Relaxed surfaces of FeSiB (Cmcm)

Miller indices refer to the conventional cell with roughly a = 3.0 Å, b = 12.6 Å, c = 2.9 Å. A slab's termination, or an adsorbate's site, needn't be the most stable one. Unless it was free, the lattice is the bulk crystal's, which may come from another functional.

A (130) slab (20 B, 20 Fe and 20 Si atoms, net moment 35.3 μB), relaxed in r2SCAN:
60
Lattice="6.1232 0 0 0 7.7572 0 0 0 26.1984" pbc="T T F"
Si 0.769 6.689 7.067
Si 3.831 6.69 7.067
B 0.769 2.178 7.879
B 3.831 2.176 7.883
Fe 2.299 0.61 7.972
Fe 5.363 0.61 7.972
B 2.3 2.732 7.988
B 5.361 2.732 7.988
Fe 0.769 4.225 8.69
Fe 3.831 4.221 8.69
Si 2.299 6.181 8.984
Si 5.363 6.181 8.985
Si 0.769 0.45 9.639
Si 3.831 0.444 9.637
Fe 2.308 2.26 10.267
Fe 5.354 2.26 10.268
B 2.3 4.534 10.337
B 5.362 4.533 10.338
B 0.769 3.914 10.8
B 3.831 3.913 10.8
Fe 0.767 6.18 11.123
Fe 3.833 6.182 11.123
Si 2.301 0.256 11.605
Si 5.361 0.259 11.607
Si 0.77 2.21 12.052
Si 3.83 2.213 12.061
Fe 2.297 4.089 12.555
Fe 5.365 4.087 12.556
B 2.301 6.342 12.837
B 5.362 6.341 12.836
B 0.769 5.723 13.279
B 3.831 5.724 13.281
Fe 0.772 0.219 13.561
Fe 3.829 0.22 13.561
Si 2.299 2.098 14.064
Si 5.363 2.095 14.057
Si 3.832 4.049 14.509
Si 0.769 4.052 14.512
Fe 2.303 5.885 14.994
Fe 5.36 5.883 14.994
B 2.3 0.394 15.316
B 5.362 0.395 15.317
Fe 3.837 2.048 15.849
B 0.77 7.531 15.779
B 3.831 7.532 15.778
Fe 0.763 2.048 15.85
Si 2.301 3.86 16.479
Si 5.362 3.864 16.48
Si 0.77 5.885 17.134
Si 3.831 5.885 17.133
Fe 2.3 0.085 17.426
Fe 5.362 0.088 17.427
B 0.77 1.577 18.13
B 3.832 1.577 18.129
Fe 0.769 3.699 18.145
Fe 3.832 3.699 18.145
B 2.3 2.131 18.237
B 5.362 2.133 18.235
Si 2.301 5.374 19.051
Si 5.362 5.375 19.051
